Relaxed structures from a DFT study of an adlayer of PF3 on Mo(110)

They can include metastable forms and reference structures, such as a clean host or a free molecule. Learned potentials proposed many of the starting structures, and made any amorphous part.

A slab (F3Mo64P), relaxed in rev-vdW-DF2 with the first 32 atoms held:
68
Lattice="10.9074 0 0 -3.6358 10.2836 0 0 0 22.5" pbc="T T F"
Mo 0 0 6
Mo 2.727 0 6
Mo 5.454 0 6
Mo 8.181 0 6
Mo -0.909 2.571 6
Mo 1.818 2.571 6
Mo 4.545 2.571 6
Mo 7.272 2.571 6
Mo -1.818 5.142 6
Mo 0.909 5.142 6
Mo 3.636 5.142 6
Mo 6.363 5.142 6
Mo -2.727 7.713 6
Mo 0 7.713 6
Mo 2.727 7.713 6
Mo 5.454 7.713 6
Mo 0.909 1.285 8.226
Mo 3.636 1.285 8.226
Mo 6.363 1.285 8.226
Mo 9.089 1.285 8.226
Mo 0 3.856 8.226
Mo 2.727 3.856 8.226
Mo 5.454 3.856 8.226
Mo 8.181 3.856 8.226
Mo -0.909 6.427 8.226
Mo 1.818 6.427 8.226
Mo 4.545 6.427 8.226
Mo 7.272 6.427 8.226
Mo -1.818 8.998 8.226
Mo 0.909 8.998 8.226
Mo 3.636 8.998 8.226
Mo 6.363 8.998 8.226
Mo 6.349 5.124 10.436
Mo -2.716 7.728 10.444
Mo 2.727 0 10.47
Mo 5.453 -0.001 10.467
Mo 10.903 0.002 10.467
Mo 1.818 2.571 10.466
Mo 4.545 2.571 10.471
Mo 7.275 2.568 10.466
Mo 9.996 2.572 10.461
Mo 0.907 5.145 10.462
Mo 3.632 5.144 10.465
Mo 9.085 5.146 10.469
Mo 0.003 7.709 10.469
Mo 2.729 7.71 10.462
Mo 5.458 7.71 10.469
Mo 4.548 10.283 10.462
Mo 0.91 1.29 12.599
Mo 3.637 1.285 12.611
Mo 6.365 1.284 12.597
Mo 9.09 1.289 12.61
Mo 8.195 3.842 12.602
Mo 0.002 3.855 12.598
Mo 2.724 3.857 12.598
Mo 5.452 3.859 12.591
Mo -0.883 6.42 12.61
Mo 1.824 6.428 12.609
Mo 4.529 6.435 12.605
Mo 7.271 6.432 12.639
Mo -1.815 9.007 12.587
Mo 0.912 9 12.599
Mo 3.634 9 12.598
Mo 6.349 9.019 12.61
P 7.427 6.516 14.984
F -2.056 6.463 15.708
F 6.891 7.782 15.794
F 6.727 5.413 15.889

A slab (F3Mo64P), relaxed in rev-vdW-DF2 with the first 32 atoms held:
68
Lattice="10.9074 0 0 -3.6358 10.2836 0 0 0 22.5" pbc="T T F"
Mo 0 0 6
Mo 2.727 0 6
Mo 5.454 0 6
Mo 8.181 0 6
Mo -0.909 2.571 6
Mo 1.818 2.571 6
Mo 4.545 2.571 6
Mo 7.272 2.571 6
Mo -1.818 5.142 6
Mo 0.909 5.142 6
Mo 3.636 5.142 6
Mo 6.363 5.142 6
Mo -2.727 7.713 6
Mo 0 7.713 6
Mo 2.727 7.713 6
Mo 5.454 7.713 6
Mo 0.909 1.285 8.226
Mo 3.636 1.285 8.226
Mo 6.363 1.285 8.226
Mo 9.089 1.285 8.226
Mo 0 3.856 8.226
Mo 2.727 3.856 8.226
Mo 5.454 3.856 8.226
Mo 8.181 3.856 8.226
Mo -0.909 6.427 8.226
Mo 1.818 6.427 8.226
Mo 4.545 6.427 8.226
Mo 7.272 6.427 8.226
Mo -1.818 8.998 8.226
Mo 0.909 8.998 8.226
Mo 3.636 8.998 8.226
Mo 6.363 8.998 8.226
Mo 6.35 5.124 10.436
Mo -2.716 7.728 10.444
Mo 2.727 0 10.47
Mo 5.453 0 10.467
Mo 8.184 -0.001 10.462
Mo 10.903 0.002 10.468
Mo 1.818 2.57 10.467
Mo 4.545 2.571 10.471
Mo 7.275 2.568 10.466
Mo 9.996 2.572 10.461
Mo 0.907 5.145 10.462
Mo 3.632 5.144 10.465
Mo 9.085 5.145 10.469
Mo 0.003 7.71 10.469
Mo 2.729 7.711 10.462
Mo 5.459 7.71 10.469
Mo 0.91 1.29 12.598
Mo 3.636 1.286 12.611
Mo 6.365 1.283 12.598
Mo 9.089 1.29 12.609
Mo 8.194 3.843 12.603
Mo 0.002 3.856 12.598
Mo 2.724 3.857 12.598
Mo 5.454 3.857 12.591
Mo -0.885 6.421 12.609
Mo 1.822 6.429 12.609
Mo 4.527 6.436 12.603
Mo 7.272 6.428 12.64
Mo -1.813 9.005 12.588
Mo 0.912 9 12.599
Mo 3.634 9 12.598
Mo 6.347 9.02 12.609
P 7.345 6.535 14.99
F -2.18 6.378 15.774
F 6.882 7.856 15.757
F 6.518 5.51 15.88

A slab (F3Mo64P), relaxed in rev-vdW-DF2 with the first 32 atoms held:
68
Lattice="10.9074 0 0 -3.6358 10.2836 0 0 0 22.5" pbc="T T F"
Mo 0 0 6
Mo 2.727 0 6
Mo 5.454 0 6
Mo 8.181 0 6
Mo -0.909 2.571 6
Mo 1.818 2.571 6
Mo 4.545 2.571 6
Mo 7.272 2.571 6
Mo -1.818 5.142 6
Mo 0.909 5.142 6
Mo 3.636 5.142 6
Mo 6.363 5.142 6
Mo -2.727 7.713 6
Mo 0 7.713 6
Mo 2.727 7.713 6
Mo 5.454 7.713 6
Mo 0.909 1.285 8.226
Mo 3.636 1.285 8.226
Mo 6.363 1.285 8.226
Mo 9.089 1.285 8.226
Mo 0 3.856 8.226
Mo 2.727 3.856 8.226
Mo 5.454 3.856 8.226
Mo 8.181 3.856 8.226
Mo -0.909 6.427 8.226
Mo 1.818 6.427 8.226
Mo 4.545 6.427 8.226
Mo 7.272 6.427 8.226
Mo -1.818 8.998 8.226
Mo 0.909 8.998 8.226
Mo 3.636 8.998 8.226
Mo 6.363 8.998 8.226
Mo 0.898 5.121 10.436
Mo 2.735 7.729 10.449
Mo 0 0 10.464
Mo 2.731 -0.001 10.462
Mo 5.449 0.003 10.474
Mo 8.183 0 10.469
Mo -0.909 2.57 10.47
Mo 1.821 2.568 10.46
Mo 4.54 2.574 10.462
Mo 7.271 2.568 10.469
Mo 3.631 5.144 10.468
Mo 6.359 5.145 10.463
Mo 9.085 5.145 10.469
Mo -2.727 7.712 10.459
Mo 0.01 7.71 10.476
Mo 5.458 7.71 10.461
Mo 0.908 1.282 12.599
Mo 3.63 1.304 12.605
Mo 6.364 1.291 12.597
Mo 9.088 1.289 12.611
Mo 0.014 3.848 12.588
Mo 2.735 3.846 12.614
Mo 5.46 3.856 12.597
Mo 8.181 3.859 12.598
Mo -0.937 6.431 12.594
Mo 1.842 6.422 12.643
Mo 4.569 6.423 12.613
Mo 7.266 6.431 12.609
Mo -1.826 8.999 12.593
Mo 0.88 9.032 12.631
Mo 3.663 8.998 12.58
Mo 6.369 9.001 12.601
P 1.534 7.017 14.875
F 1.064 8.552 15.207
F 0.447 6.333 15.815
F 2.713 7.017 15.943

A slab (F3Mo64P), relaxed in rev-vdW-DF2 with the first 32 atoms held:
68
Lattice="10.9074 0 0 -3.6358 10.2836 0 0 0 22.5" pbc="T T F"
Mo 0 0 6
Mo 2.727 0 6
Mo 5.454 0 6
Mo 8.181 0 6
Mo -0.909 2.571 6
Mo 1.818 2.571 6
Mo 4.545 2.571 6
Mo 7.272 2.571 6
Mo -1.818 5.142 6
Mo 0.909 5.142 6
Mo 3.636 5.142 6
Mo 6.363 5.142 6
Mo -2.727 7.713 6
Mo 0 7.713 6
Mo 2.727 7.713 6
Mo 5.454 7.713 6
Mo 0.909 1.285 8.226
Mo 3.636 1.285 8.226
Mo 6.363 1.285 8.226
Mo 9.089 1.285 8.226
Mo 0 3.856 8.226
Mo 2.727 3.856 8.226
Mo 5.454 3.856 8.226
Mo 8.181 3.856 8.226
Mo -0.909 6.427 8.226
Mo 1.818 6.427 8.226
Mo 4.545 6.427 8.226
Mo 7.272 6.427 8.226
Mo -1.818 8.998 8.226
Mo 0.909 8.998 8.226
Mo 3.636 8.998 8.226
Mo 6.363 8.998 8.226
Mo 7.283 2.587 10.437
Mo -0.001 0.001 10.459
Mo 8.178 0.005 10.47
Mo -0.907 2.567 10.467
Mo 1.818 2.569 10.459
Mo 4.551 2.57 10.47
Mo -1.816 5.145 10.47
Mo 0.909 5.143 10.466
Mo 3.637 5.142 10.459
Mo 6.359 5.142 10.467
Mo -2.726 7.713 10.466
Mo -0.001 7.712 10.47
Mo 2.725 7.713 10.468
Mo 5.452 7.712 10.459
Mo -0.908 10.282 10.468
Mo 1.807 10.268 10.451
Mo 0.913 1.286 12.607
Mo 3.604 1.314 12.597
Mo 9.102 1.278 12.601
Mo 8.17 3.841 12.596
Mo -0.002 3.855 12.595
Mo 2.721 3.86 12.601
Mo 5.443 3.866 12.601
Mo -0.917 6.417 12.608
Mo 1.823 6.415 12.592
Mo 4.544 6.431 12.607
Mo 7.272 6.425 12.595
Mo -1.832 8.999 12.592
Mo 0.908 8.997 12.635
Mo 3.673 8.978 12.597
Mo 6.368 8.994 12.601
Mo 6.326 1.234 12.671
P 5.809 0.491 14.815
F 1.209 9.433 15.041
F 4.994 1.369 15.871
F 3.272 10.275 15.862

A slab (F3Mo64P), relaxed in rev-vdW-DF2 with the first 32 atoms held:
68
Lattice="10.9074 0 0 -3.6358 10.2836 0 0 0 22.5" pbc="T T F"
Mo 0 0 6
Mo 2.727 0 6
Mo 5.454 0 6
Mo 8.181 0 6
Mo -0.909 2.571 6
Mo 1.818 2.571 6
Mo 4.545 2.571 6
Mo 7.272 2.571 6
Mo -1.818 5.142 6
Mo 0.909 5.142 6
Mo 3.636 5.142 6
Mo 6.363 5.142 6
Mo -2.727 7.713 6
Mo 0 7.713 6
Mo 2.727 7.713 6
Mo 5.454 7.713 6
Mo 0.909 1.285 8.226
Mo 3.636 1.285 8.226
Mo 6.363 1.285 8.226
Mo 9.089 1.285 8.226
Mo 0 3.856 8.226
Mo 2.727 3.856 8.226
Mo 5.454 3.856 8.226
Mo 8.181 3.856 8.226
Mo -0.909 6.427 8.226
Mo 1.818 6.427 8.226
Mo 4.545 6.427 8.226
Mo 7.272 6.427 8.226
Mo -1.818 8.998 8.226
Mo 0.909 8.998 8.226
Mo 3.636 8.998 8.226
Mo 6.363 8.998 8.226
Mo 8.192 0.017 10.437
Mo -0.907 2.574 10.47
Mo 1.818 2.572 10.466
Mo 4.546 2.571 10.459
Mo 7.268 2.571 10.467
Mo -1.817 5.142 10.466
Mo 0.908 5.141 10.47
Mo 3.634 5.142 10.469
Mo 6.361 5.141 10.459
Mo -2.728 7.714 10.459
Mo 0.001 7.711 10.468
Mo 2.716 7.697 10.452
Mo 5.451 7.718 10.47
Mo -3.634 10.28 10.467
Mo -0.909 10.281 10.459
Mo 1.824 10.283 10.47
Mo 0.907 1.285 12.595
Mo 3.63 1.289 12.601
Mo 6.352 1.295 12.601
Mo 9.079 1.271 12.596
Mo -0.007 3.846 12.608
Mo 2.732 3.844 12.592
Mo 5.453 3.859 12.607
Mo 8.181 3.854 12.595
Mo -0.923 6.428 12.592
Mo 1.818 6.427 12.635
Mo 4.582 6.406 12.597
Mo 7.277 6.423 12.6
Mo -1.814 8.999 12.607
Mo 0.878 9.027 12.597
Mo 6.375 8.991 12.601
Mo 3.598 8.947 12.671
P 3.095 8.197 14.815
F 2.115 6.867 15.044
F 4.201 7.675 15.844
F 2.308 9.08 15.888

A slab (F6Mo64P2), relaxed in rev-vdW-DF2 with the first 32 atoms held:
72
Lattice="10.9074 0 0 -3.6358 10.2836 0 0 0 22.5" pbc="T T F"
Mo 0 0 6
Mo 2.727 0 6
Mo 5.454 0 6
Mo 8.181 0 6
Mo -0.909 2.571 6
Mo 1.818 2.571 6
Mo 4.545 2.571 6
Mo 7.272 2.571 6
Mo -1.818 5.142 6
Mo 0.909 5.142 6
Mo 3.636 5.142 6
Mo 6.363 5.142 6
Mo -2.727 7.713 6
Mo 0 7.713 6
Mo 2.727 7.713 6
Mo 5.454 7.713 6
Mo 0.909 1.285 8.226
Mo 3.636 1.285 8.226
Mo 6.363 1.285 8.226
Mo 9.089 1.285 8.226
Mo 0 3.856 8.226
Mo 2.727 3.856 8.226
Mo 5.454 3.856 8.226
Mo 8.181 3.856 8.226
Mo -0.909 6.427 8.226
Mo 1.818 6.427 8.226
Mo 4.545 6.427 8.226
Mo 7.272 6.427 8.226
Mo -1.818 8.998 8.226
Mo 0.909 8.998 8.226
Mo 3.636 8.998 8.226
Mo 6.363 8.998 8.226
Mo -0.901 2.589 10.444
Mo 4.537 2.553 10.445
Mo 6.381 5.159 10.437
Mo 4.526 10.266 10.437
Mo 2.725 0.002 10.469
Mo 10.904 0.004 10.473
Mo 1.818 2.571 10.473
Mo 7.272 2.571 10.477
Mo -1.817 5.144 10.467
Mo 0.911 5.14 10.469
Mo 3.639 5.138 10.473
Mo 0 7.713 10.47
Mo 2.729 7.711 10.469
Mo 5.454 7.713 10.467
Mo 8.179 7.714 10.469
Mo 1.817 10.282 10.467
Mo 0.927 1.279 12.613
Mo 3.634 1.277 12.596
Mo 6.359 1.269 12.615
Mo 9.094 1.29 12.641
Mo 0.002 3.864 12.597
Mo 2.708 3.863 12.614
Mo 5.448 3.852 12.64
Mo 8.183 3.873 12.614
Mo -0.907 6.432 12.599
Mo 1.817 6.428 12.612
Mo 4.536 6.438 12.604
Mo 7.271 6.43 12.602
Mo -1.817 8.997 12.612
Mo 0.907 8.993 12.599
Mo 3.636 8.996 12.602
Mo 6.371 8.987 12.604
P 9.249 1.43 14.986
P 5.299 3.695 14.985
F -0.251 1.256 15.721
F 5.746 2.36 15.737
F 8.842 2.773 15.745
F 3.887 3.822 15.72
F 8.435 0.433 15.913
F 6.083 4.71 15.918

A slab (F6Mo64P2), relaxed in rev-vdW-DF2 with the first 32 atoms held:
72
Lattice="10.9074 0 0 -3.6358 10.2836 0 0 0 22.5" pbc="T T F"
Mo 0 0 6
Mo 2.727 0 6
Mo 5.454 0 6
Mo 8.181 0 6
Mo -0.909 2.571 6
Mo 1.818 2.571 6
Mo 4.545 2.571 6
Mo 7.272 2.571 6
Mo -1.818 5.142 6
Mo 0.909 5.142 6
Mo 3.636 5.142 6
Mo 6.363 5.142 6
Mo -2.727 7.713 6
Mo 0 7.713 6
Mo 2.727 7.713 6
Mo 5.454 7.713 6
Mo 0.909 1.285 8.226
Mo 3.636 1.285 8.226
Mo 6.363 1.285 8.226
Mo 9.089 1.285 8.226
Mo 0 3.856 8.226
Mo 2.727 3.856 8.226
Mo 5.454 3.856 8.226
Mo 8.181 3.856 8.226
Mo -0.909 6.427 8.226
Mo 1.818 6.427 8.226
Mo 4.545 6.427 8.226
Mo 7.272 6.427 8.226
Mo -1.818 8.998 8.226
Mo 0.909 8.998 8.226
Mo 3.636 8.998 8.226
Mo 6.363 8.998 8.226
Mo 0.89 5.13 10.437
Mo 6.344 5.13 10.437
Mo -2.711 7.723 10.449
Mo 2.743 7.723 10.449
Mo 2.73 -0.001 10.469
Mo 5.447 0.002 10.467
Mo 8.184 0 10.469
Mo 10.901 0.002 10.467
Mo 1.824 2.568 10.47
Mo 4.543 2.569 10.466
Mo 7.278 2.568 10.47
Mo 9.997 2.569 10.466
Mo 3.628 5.151 10.473
Mo 9.082 5.151 10.473
Mo 0.009 7.704 10.479
Mo 5.463 7.704 10.479
Mo 0.912 1.294 12.599
Mo 3.643 1.282 12.623
Mo 6.366 1.294 12.6
Mo 9.097 1.282 12.623
Mo 2.736 3.832 12.597
Mo 8.19 3.833 12.597
Mo -0.008 3.86 12.585
Mo 5.446 3.86 12.585
Mo -0.883 6.417 12.645
Mo 1.825 6.446 12.648
Mo 4.571 6.417 12.645
Mo 7.279 6.447 12.648
Mo -1.826 9.025 12.581
Mo 0.901 9.023 12.612
Mo 3.628 9.025 12.581
Mo 6.354 9.023 12.612
P 2.469 6.4 14.893
P 7.921 6.403 14.894
F -1.39 6.425 15.248
F 4.068 6.427 15.243
F 2.13 5.183 15.856
F 7.574 5.19 15.86
F 2.092 7.555 15.916
F 7.546 7.562 15.914

A slab (F6Mo64P2), relaxed in rev-vdW-DF2 with the first 32 atoms held:
72
Lattice="10.9074 0 0 -3.6358 10.2836 0 0 0 22.5" pbc="T T F"
Mo 0 0 6
Mo 2.727 0 6
Mo 5.454 0 6
Mo 8.181 0 6
Mo -0.909 2.571 6
Mo 1.818 2.571 6
Mo 4.545 2.571 6
Mo 7.272 2.571 6
Mo -1.818 5.142 6
Mo 0.909 5.142 6
Mo 3.636 5.142 6
Mo 6.363 5.142 6
Mo -2.727 7.713 6
Mo 0 7.713 6
Mo 2.727 7.713 6
Mo 5.454 7.713 6
Mo 0.909 1.285 8.226
Mo 3.636 1.285 8.226
Mo 6.363 1.285 8.226
Mo 9.089 1.285 8.226
Mo 0 3.856 8.226
Mo 2.727 3.856 8.226
Mo 5.454 3.856 8.226
Mo 8.181 3.856 8.226
Mo -0.909 6.427 8.226
Mo 1.818 6.427 8.226
Mo 4.545 6.427 8.226
Mo 7.272 6.427 8.226
Mo -1.818 8.998 8.226
Mo 0.909 8.998 8.226
Mo 3.636 8.998 8.226
Mo 6.363 8.998 8.226
Mo 1.829 2.594 10.438
Mo 6.349 5.122 10.441
Mo 2.72 0.005 10.482
Mo 5.455 -0.001 10.461
Mo 8.181 0.002 10.459
Mo -0.907 2.569 10.467
Mo 4.551 2.567 10.477
Mo 7.279 2.565 10.464
Mo -1.819 5.144 10.468
Mo 0.903 5.148 10.458
Mo 3.632 5.146 10.471
Mo -2.712 7.724 10.451
Mo -0.004 7.711 10.467
Mo 2.728 7.712 10.461
Mo 5.458 7.71 10.474
Mo 7.262 10.269 10.458
Mo 0.885 1.3 12.644
Mo 3.669 1.279 12.605
Mo 6.371 1.28 12.61
Mo 9.067 1.294 12.622
Mo 8.188 3.843 12.606
Mo -0.006 3.867 12.615
Mo 2.708 3.869 12.585
Mo 5.457 3.85 12.59
Mo -0.885 6.402 12.613
Mo 1.822 6.431 12.612
Mo 4.521 6.437 12.611
Mo 7.267 6.411 12.639
Mo -1.79 8.969 12.627
Mo 0.923 9 12.594
Mo 3.627 8.997 12.601
Mo 6.325 9.011 12.593
P 1.25 0.68 14.86
P 7.157 6.459 14.991
F -1.897 9.416 15.139
F 6.539 7.723 15.743
F 2.365 1.34 15.783
F 6.344 5.354 15.796
F 8.486 6.383 15.864
F 0.105 0.648 15.958

A slab (F9Mo64P3), relaxed in rev-vdW-DF2 with the first 32 atoms held:
76
Lattice="10.9074 0 0 -3.6358 10.2836 0 0 0 22.5" pbc="T T F"
Mo 0 0 6
Mo 2.727 0 6
Mo 5.454 0 6
Mo 8.181 0 6
Mo -0.909 2.571 6
Mo 1.818 2.571 6
Mo 4.545 2.571 6
Mo 7.272 2.571 6
Mo -1.818 5.142 6
Mo 0.909 5.142 6
Mo 3.636 5.142 6
Mo 6.363 5.142 6
Mo -2.727 7.713 6
Mo 0 7.713 6
Mo 2.727 7.713 6
Mo 5.454 7.713 6
Mo 0.909 1.285 8.226
Mo 3.636 1.285 8.226
Mo 6.363 1.285 8.226
Mo 9.089 1.285 8.226
Mo 0 3.856 8.226
Mo 2.727 3.856 8.226
Mo 5.454 3.856 8.226
Mo 8.181 3.856 8.226
Mo -0.909 6.427 8.226
Mo 1.818 6.427 8.226
Mo 4.545 6.427 8.226
Mo 7.272 6.427 8.226
Mo -1.818 8.998 8.226
Mo 0.909 8.998 8.226
Mo 3.636 8.998 8.226
Mo 6.363 8.998 8.226
Mo -0.896 2.592 10.447
Mo 1.813 2.558 10.449
Mo 3.652 5.158 10.434
Mo -0.014 7.695 10.439
Mo 5.456 0.019 10.45
Mo 10.905 0.001 10.474
Mo 4.541 2.57 10.473
Mo 7.275 2.568 10.481
Mo 0.92 5.134 10.483
Mo 6.366 5.141 10.457
Mo 9.088 5.141 10.478
Mo 2.718 7.719 10.479
Mo 5.456 7.714 10.464
Mo 8.172 7.718 10.466
Mo -0.904 10.282 10.464
Mo 4.533 10.267 10.463
Mo 0.926 1.259 12.601
Mo 3.614 1.279 12.624
Mo 6.328 1.292 12.629
Mo 9.104 1.265 12.641
Mo -0.021 3.855 12.622
Mo 5.465 3.866 12.609
Mo 8.145 3.88 12.609
Mo -0.917 6.435 12.588
Mo 1.819 6.439 12.607
Mo 4.559 6.408 12.589
Mo 7.264 6.438 12.611
Mo -1.834 8.996 12.611
Mo 0.887 8.99 12.649
Mo 3.656 8.966 12.59
Mo 6.377 8.98 12.636
Mo 2.748 3.842 12.655
P 8.395 1.351 14.86
P 2.023 3.98 14.87
P 0.94 8.867 15.005
F 6.767 1.321 15.128
F 0.403 3.934 15.14
F 8.661 2.587 15.822
F 2.283 5.242 15.799
F 0.148 7.726 15.777
F 2.325 8.686 15.77
F 8.713 0.218 15.923
F 0.419 10.087 15.881
F 2.364 2.876 15.957

A slab (F9Mo64P3), relaxed in rev-vdW-DF2 with the first 32 atoms held:
76
Lattice="10.9074 0 0 -3.6358 10.2836 0 0 0 22.5" pbc="T T F"
Mo 0 0 6
Mo 2.727 0 6
Mo 5.454 0 6
Mo 8.181 0 6
Mo -0.909 2.571 6
Mo 1.818 2.571 6
Mo 4.545 2.571 6
Mo 7.272 2.571 6
Mo -1.818 5.142 6
Mo 0.909 5.142 6
Mo 3.636 5.142 6
Mo 6.363 5.142 6
Mo -2.727 7.713 6
Mo 0 7.713 6
Mo 2.727 7.713 6
Mo 5.454 7.713 6
Mo 0.909 1.285 8.226
Mo 3.636 1.285 8.226
Mo 6.363 1.285 8.226
Mo 9.089 1.285 8.226
Mo 0 3.856 8.226
Mo 2.727 3.856 8.226
Mo 5.454 3.856 8.226
Mo 8.181 3.856 8.226
Mo -0.909 6.427 8.226
Mo 1.818 6.427 8.226
Mo 4.545 6.427 8.226
Mo 7.272 6.427 8.226
Mo -1.818 8.998 8.226
Mo 0.909 8.998 8.226
Mo 3.636 8.998 8.226
Mo 6.363 8.998 8.226
Mo 3.628 5.129 10.442
Mo 9.074 5.128 10.437
Mo 1.808 10.264 10.435
Mo 0.003 0.004 10.47
Mo 2.717 0.007 10.47
Mo -0.899 2.564 10.472
Mo 1.816 2.568 10.464
Mo 4.555 2.569 10.477
Mo 7.278 2.586 10.453
Mo 6.348 5.146 10.479
Mo 0.903 5.152 10.48
Mo -2.726 7.709 10.477
Mo 0.01 7.723 10.453
Mo 2.737 7.7 10.48
Mo 5.466 7.727 10.457
Mo 4.542 10.281 10.482
Mo 0.918 1.298 12.632
Mo 3.614 1.299 12.597
Mo 9.117 1.292 12.607
Mo 0.02 3.842 12.595
Mo 2.735 3.861 12.588
Mo 5.436 3.877 12.642
Mo 8.196 3.866 12.576
Mo 1.845 6.42 12.636
Mo 7.292 6.407 12.616
Mo -1.815 9.028 12.602
Mo 0.911 9.017 12.574
Mo 3.61 9.019 12.617
Mo 6.368 9.003 12.636
Mo 6.385 1.286 12.651
Mo -0.926 6.45 12.661
Mo 4.598 6.484 12.678
P 4.976 7.389 14.791
P 6.136 1.896 14.893
P -0.229 6.409 14.889
F 6.175 8.52 15.037
F 5.633 3.42 15.215
F 1.384 6.428 15.19
F 3.881 8.263 15.581
F 5.102 1.188 15.866
F 7.352 1.939 15.912
F -0.543 5.201 15.87
F -0.562 7.573 15.915
F 5.397 6.511 16.048

A slab (F9Mo64P3), relaxed in rev-vdW-DF2 with the first 32 atoms held:
76
Lattice="10.9074 0 0 -3.6358 10.2836 0 0 0 22.5" pbc="T T F"
Mo 0 0 6
Mo 2.727 0 6
Mo 5.454 0 6
Mo 8.181 0 6
Mo -0.909 2.571 6
Mo 1.818 2.571 6
Mo 4.545 2.571 6
Mo 7.272 2.571 6
Mo -1.818 5.142 6
Mo 0.909 5.142 6
Mo 3.636 5.142 6
Mo 6.363 5.142 6
Mo -2.727 7.713 6
Mo 0 7.713 6
Mo 2.727 7.713 6
Mo 5.454 7.713 6
Mo 0.909 1.285 8.226
Mo 3.636 1.285 8.226
Mo 6.363 1.285 8.226
Mo 9.089 1.285 8.226
Mo 0 3.856 8.226
Mo 2.727 3.856 8.226
Mo 5.454 3.856 8.226
Mo 8.181 3.856 8.226
Mo -0.909 6.427 8.226
Mo 1.818 6.427 8.226
Mo 4.545 6.427 8.226
Mo 7.272 6.427 8.226
Mo -1.818 8.998 8.226
Mo 0.909 8.998 8.226
Mo 3.636 8.998 8.226
Mo 6.363 8.998 8.226
Mo -2.709 7.73 10.44
Mo 4.532 10.267 10.429
Mo 2.731 0 10.476
Mo 5.447 0.003 10.46
Mo 10.896 0.007 10.485
Mo -0.905 2.585 10.453
Mo 1.812 2.551 10.461
Mo 4.535 2.573 10.481
Mo 7.276 2.568 10.462
Mo 0.91 5.14 10.477
Mo 6.357 5.126 10.459
Mo 9.085 5.143 10.466
Mo 3.642 5.168 10.456
Mo 0.008 7.706 10.46
Mo 2.726 7.709 10.463
Mo 5.469 7.707 10.487
Mo 3.68 1.25 12.64
Mo 0.916 1.281 12.608
Mo 6.36 1.282 12.605
Mo 5.493 3.837 12.596
Mo -0.017 3.88 12.607
Mo 2.707 3.875 12.641
Mo 8.184 3.86 12.635
Mo -0.899 6.434 12.618
Mo 1.791 6.444 12.634
Mo 4.493 6.463 12.619
Mo -1.792 8.974 12.577
Mo 0.921 8.977 12.608
Mo 3.63 9.029 12.586
Mo 6.358 9.013 12.605
Mo 9.076 1.328 12.661
Mo 7.296 6.407 12.655
P 3.308 3.299 14.812
P 6.566 6.754 14.839
P 9.85 1.547 14.85
F 3.489 1.7 15.149
F 0.502 1.142 15.178
F 4.967 6.574 15.156
F 4.73 3.712 15.44
F -0.967 2.953 15.604
F 6.684 8.174 15.569
F 9.238 0.733 16.065
F 2.457 3.616 16.109
F 7.048 5.886 16.073

A slab (F9Mo64P3), relaxed in rev-vdW-DF2 with the first 32 atoms held:
76
Lattice="10.9074 0 0 -3.6358 10.2836 0 0 0 22.5" pbc="T T F"
Mo 0 0 6
Mo 2.727 0 6
Mo 5.454 0 6
Mo 8.181 0 6
Mo -0.909 2.571 6
Mo 1.818 2.571 6
Mo 4.545 2.571 6
Mo 7.272 2.571 6
Mo -1.818 5.142 6
Mo 0.909 5.142 6
Mo 3.636 5.142 6
Mo 6.363 5.142 6
Mo -2.727 7.713 6
Mo 0 7.713 6
Mo 2.727 7.713 6
Mo 5.454 7.713 6
Mo 0.909 1.285 8.226
Mo 3.636 1.285 8.226
Mo 6.363 1.285 8.226
Mo 9.089 1.285 8.226
Mo 0 3.856 8.226
Mo 2.727 3.856 8.226
Mo 5.454 3.856 8.226
Mo 8.181 3.856 8.226
Mo -0.909 6.427 8.226
Mo 1.818 6.427 8.226
Mo 4.545 6.427 8.226
Mo 7.272 6.427 8.226
Mo -1.818 8.998 8.226
Mo 0.909 8.998 8.226
Mo 3.636 8.998 8.226
Mo 6.363 8.998 8.226
Mo 5.468 0.017 10.439
Mo 1.803 2.563 10.449
Mo -1.798 5.153 10.442
Mo 3.651 5.154 10.438
Mo 4.531 2.581 10.486
Mo 7.256 2.56 10.454
Mo 9.989 2.58 10.48
Mo 0.921 5.131 10.471
Mo 6.373 5.135 10.479
Mo -0.011 7.703 10.454
Mo 2.718 7.718 10.475
Mo 5.45 7.717 10.466
Mo 8.17 7.72 10.483
Mo -0.899 10.275 10.48
Mo 4.554 10.281 10.465
Mo 7.271 10.28 10.47
Mo 6.378 1.247 12.575
Mo 0.913 1.266 12.577
Mo 3.632 1.283 12.609
Mo 9.097 1.266 12.611
Mo 5.424 3.864 12.646
Mo -0.894 6.4 12.571
Mo 1.822 6.429 12.611
Mo 4.55 6.417 12.586
Mo 7.256 6.45 12.598
Mo -1.863 9.008 12.639
Mo 3.643 8.982 12.615
Mo 6.335 9 12.628
Mo 2.713 3.835 12.66
Mo 8.174 3.837 12.656
Mo -0.027 3.861 12.651
Mo 0.913 8.974 12.66
P 2.042 3.81 14.899
P 7.504 3.932 14.891
P 0.216 8.958 14.887
F 5.905 3.84 15.228
F 0.439 3.879 15.229
F -1.396 8.994 15.19
F 7.776 5.199 15.811
F 2.318 2.575 15.859
F 2.453 4.945 15.927
F 0.498 7.739 15.867
F 0.582 10.112 15.912
F 7.927 2.836 15.957
